Relaxed structures: Fm-3m Co2FeAl(111) on P63/mmc TlInS2(0001)

2 cells of Co2FeAl(111) on 2 of TlInS2(0001), with [10-1] along [2-1-10]; the film is strained by −3.7% and −3.7% in the plane and +4.1% along its normal. The learned potential PET-MAD placed the film on the substrate, for up to three pairs of terminations. DFT then relaxed up to 6 Å on each side of the interface, with the rest of the substrate held and the rest of the film rigid, and the same atoms of each slab alone.

The interface (8 Al, 16 Co, 8 Fe, 6 In, 12 S and 6 Tl atoms), relaxed in r2SCAN+rVV10:
56
Lattice="-1.9211 3.3274 0 -5.7632 -3.3274 0 0 0 50.4" pbc="T T F"
Tl -3.81 -2.198 7.347
S -5.748 -1.098 9.285
S -1.937 -1.115 9.322
In -3.823 0.012 10.743
In -0.019 -0.008 10.744
S -3.865 -2.229 12.183
S -1.905 1.121 12.188
Tl -5.763 -1.109 14.46
Tl -1.921 -1.109 14.46
S -3.842 -2.218 16.733
S -1.921 1.109 16.733
In -3.842 0 18.177
In 0 0 18.177
S -5.763 -1.109 19.621
S -1.921 -1.109 19.621
Tl -3.842 -2.218 21.894
Tl -1.921 1.109 21.894
S -1.89 -1.092 24.188
S -5.794 -1.127 24.302
In -3.816 0.015 25.563
In -1.951 3.309 25.719
S -5.659 1.169 27.142
S -2 1.063 27.207
Tl -5.739 -1.096 28.795
Co -5.3 1.376 29.537
Co -2.12 0.994 29.561
Fe -1.932 3.32 30.547
Fe -3.798 0.025 30.742
Co -5.741 -1.097 31.388
Co -3.778 2.255 31.357
Al -5.71 1.139 32.219
Al -1.887 1.128 32.236
Co -7.633 0.029 33.048
Co -3.8 0.024 33.121
Fe -5.724 -1.087 33.916
Fe -3.789 2.248 33.929
Co -5.716 1.135 34.733
Co -1.872 1.137 34.737
Al -7.635 0.027 35.571
Al -3.793 0.027 35.571
Co -5.714 -1.082 36.419
Co -3.793 2.246 36.419
Fe -5.714 1.137 37.267
Fe -1.872 1.137 37.267
Co -7.635 0.027 38.115
Co -3.793 0.027 38.115
Al -5.714 -1.082 38.963
Al -3.793 2.246 38.963
Co -5.714 1.137 39.811
Co -1.872 1.137 39.811
Fe -7.635 0.027 40.659
Fe -3.793 0.027 40.659
Co -5.714 -1.082 41.507
Co -3.793 2.246 41.507
Al -5.714 1.137 42.354
Al -1.872 1.137 42.354

The strained slab of Fm-3m Co2FeAl(111) alone (8 Al, 16 Co and 8 Fe atoms), relaxed in r2SCAN+rVV10:
32
Lattice="-1.9211 3.3274 0 -5.7632 -3.3274 0 0 0 25.92" pbc="T T F"
Co -3.996 -2.295 6.742
Co -2.075 1.032 6.742
Fe -3.996 -0.077 7.623
Fe -0.154 -0.077 7.623
Co -5.918 -1.187 8.298
Co -2.076 -1.187 8.298
Al -3.997 -2.296 9.203
Al -2.076 1.032 9.203
Co -3.996 -0.077 10.05
Co -0.154 -0.077 10.05
Fe -5.917 -1.186 10.883
Fe -2.075 -1.186 10.883
Co -3.996 -2.295 11.696
Co -2.075 1.032 11.696
Al -3.996 -0.077 12.536
Al -0.154 -0.077 12.536
Co -5.917 -1.186 13.384
Co -2.075 -1.186 13.384
Fe -3.996 -2.295 14.232
Fe -2.075 1.032 14.232
Co -3.996 -0.077 15.08
Co -0.154 -0.077 15.08
Al -5.917 -1.186 15.928
Al -2.075 -1.186 15.928
Co -3.996 -2.295 16.776
Co -2.075 1.032 16.776
Fe -3.996 -0.077 17.624
Fe -0.154 -0.077 17.624
Co -5.917 -1.186 18.472
Co -2.075 -1.186 18.472
Al -3.996 -2.295 19.32
Al -2.075 1.032 19.32

The interface (8 Al, 16 Co, 8 Fe, 6 In, 12 S and 6 Tl atoms), relaxed in r2SCAN+rVV10:
56
Lattice="-1.9211 3.3274 0 -5.7632 -3.3274 0 0 0 50.4" pbc="T T F"
Tl -3.81 -2.198 7.584
S -5.748 -1.098 9.522
S -1.937 -1.115 9.56
In -3.823 0.012 10.98
In -0.019 -0.008 10.981
S -3.865 -2.229 12.421
S -1.905 1.121 12.425
Tl -5.763 -1.109 14.698
Tl -1.921 -1.109 14.698
S -3.842 -2.218 16.971
S -1.921 1.109 16.971
In -3.842 0 18.414
In 0 0 18.414
S -5.763 -1.109 19.858
S -1.921 -1.109 19.858
Tl -3.842 -2.218 22.131
Tl -1.921 1.109 22.131
S -1.908 -1.1 24.408
S -5.828 -1.145 24.523
In -3.847 -0.001 25.777
In -0.057 -0.031 25.957
S -3.782 -2.182 27.34
S -2.032 1.047 27.433
Tl -5.763 -1.106 29.013
Fe -2.102 1.008 29.978
Fe -3.536 -2.039 30.079
Co -5.669 -3.27 30.789
Co -3.819 0.017 31.037
Al -1.812 -1.043 31.702
Al -5.735 -1.09 31.835
Co -1.874 1.139 32.549
Co -3.768 -2.172 32.563
Fe -5.702 -3.289 33.406
Fe -3.784 0.037 33.462
Co -1.856 -1.068 34.226
Co -5.708 -1.074 34.256
Al -3.78 -2.179 35.093
Al -1.863 1.146 35.088
Co -5.703 -3.289 35.909
Co -3.782 0.038 35.909
Fe -5.703 -1.071 36.757
Fe -1.861 -1.071 36.757
Co -3.782 -2.18 37.605
Co -1.861 1.147 37.605
Al -5.703 -3.289 38.453
Al -3.782 0.038 38.453
Co -5.703 -1.071 39.301
Co -1.861 -1.071 39.301
Fe -3.782 -2.18 40.149
Fe -1.861 1.147 40.149
Co -5.703 -3.289 40.996
Co -3.782 0.038 40.996
Al -5.703 -1.071 41.844
Al -1.861 -1.071 41.844
Co -3.782 -2.18 42.692
Co -1.861 1.147 42.692

The strained slab of Fm-3m Co2FeAl(111) alone (8 Al, 16 Co and 8 Fe atoms), relaxed in r2SCAN+rVV10:
32
Lattice="-1.9211 3.3274 0 -5.7632 -3.3274 0 0 0 25.92" pbc="T T F"
Fe -3.822 -2.198 6.799
Fe -1.901 1.13 6.799
Co -5.74 -3.305 7.569
Co -3.819 0.022 7.569
Al -5.739 -1.087 8.34
Al -1.897 -1.087 8.34
Co -3.818 -2.196 9.202
Co -1.897 1.132 9.202
Fe -5.74 -3.305 10.065
Fe -3.819 0.022 10.065
Co -5.739 -1.086 10.868
Co -1.897 -1.086 10.868
Al -3.818 -2.196 11.723
Al -1.897 1.132 11.723
Co -5.739 -3.305 12.536
Co -3.818 0.023 12.536
Fe -5.739 -1.086 13.384
Fe -1.897 -1.086 13.384
Co -3.818 -2.196 14.232
Co -1.897 1.132 14.232
Al -5.739 -3.305 15.08
Al -3.818 0.023 15.08
Co -5.739 -1.086 15.928
Co -1.897 -1.086 15.928
Fe -3.818 -2.196 16.776
Fe -1.897 1.132 16.776
Co -5.739 -3.305 17.624
Co -3.818 0.023 17.624
Al -5.739 -1.086 18.472
Al -1.897 -1.086 18.472
Co -3.818 -2.196 19.32
Co -1.897 1.132 19.32

The interface (8 Al, 16 Co, 8 Fe, 6 In, 12 S and 6 Tl atoms), relaxed in r2SCAN+rVV10:
56
Lattice="-1.9211 3.3274 0 -5.7632 -3.3274 0 0 0 50.4" pbc="T T F"
Tl -3.81 -2.198 6.77
S -5.748 -1.098 8.708
S -1.937 -1.115 8.745
In -3.823 0.012 10.166
In -0.019 -0.008 10.167
S -3.865 -2.229 11.606
S -1.905 1.121 11.611
Tl -5.763 -1.109 13.883
Tl -1.921 -1.109 13.883
S -3.842 -2.218 16.156
S -1.921 1.109 16.156
In -3.842 0 17.6
In 0 0 17.6
S -5.763 -1.109 19.044
S -1.921 -1.109 19.044
Tl -3.842 -2.218 21.317
Tl -1.921 1.109 21.317
S -5.739 -1.097 23.577
S -3.83 2.222 23.603
In -7.669 0.006 25.044
In -3.817 0.012 25.026
S -3.819 -2.205 26.485
S -1.874 1.13 26.472
Tl -5.814 -1.144 28.317
Al -5.312 -0.615 31.032
Al -1.516 -0.644 31.019
Co -3.418 -1.742 31.935
Co -1.498 1.586 31.905
Fe -5.345 -2.854 32.523
Fe -3.415 0.478 32.53
Co -5.343 -0.635 33.477
Co -1.503 -0.635 33.482
Al -3.425 -1.745 34.316
Al -1.499 1.585 34.303
Co -5.345 -2.854 35.127
Co -3.419 0.476 35.124
Fe -5.342 -0.634 35.942
Fe -1.5 -0.634 35.944
Co -3.42 -1.743 36.768
Co -1.499 1.584 36.768
Al -5.341 -2.852 37.616
Al -3.42 0.475 37.616
Co -5.341 -0.634 38.464
Co -1.499 -0.634 38.464
Fe -3.42 -1.743 39.312
Fe -1.499 1.584 39.312
Co -5.341 -2.852 40.16
Co -3.42 0.475 40.16
Al -5.341 -0.634 41.007
Al -1.499 -0.634 41.007
Co -3.42 -1.743 41.855
Co -1.499 1.584 41.855
Fe -5.341 -2.852 42.703
Fe -3.42 0.475 42.703
Co -5.341 -0.634 43.551
Co -1.499 -0.634 43.551

The strained slab of Fm-3m Co2FeAl(111) alone (8 Al, 16 Co and 8 Fe atoms), relaxed in r2SCAN+rVV10:
32
Lattice="-1.9211 3.3274 0 -5.7632 -3.3274 0 0 0 25.92" pbc="T T F"
Al -5.326 -0.628 6.796
Al -1.484 -0.628 6.796
Co -3.406 -1.738 7.685
Co -1.485 1.59 7.685
Fe -5.329 -2.847 8.285
Fe -3.407 0.48 8.285
Co -5.332 -0.631 9.247
Co -1.49 -0.631 9.247
Al -3.41 -1.74 10.075
Al -1.489 1.588 10.075
Co -5.33 -2.848 10.893
Co -3.409 0.479 10.893
Fe -5.33 -0.63 11.711
Fe -1.488 -0.63 11.711
Co -3.409 -1.739 12.536
Co -1.487 1.589 12.536
Al -5.33 -2.848 13.384
Al -3.409 0.479 13.384
Co -5.33 -0.63 14.232
Co -1.487 -0.63 14.232
Fe -3.409 -1.739 15.08
Fe -1.487 1.589 15.08
Co -5.33 -2.848 15.928
Co -3.409 0.479 15.928
Al -5.33 -0.63 16.776
Al -1.487 -0.63 16.776
Co -3.409 -1.739 17.624
Co -1.487 1.589 17.624
Fe -5.33 -2.848 18.472
Fe -3.409 0.479 18.472
Co -5.33 -0.63 19.32
Co -1.487 -0.63 19.32
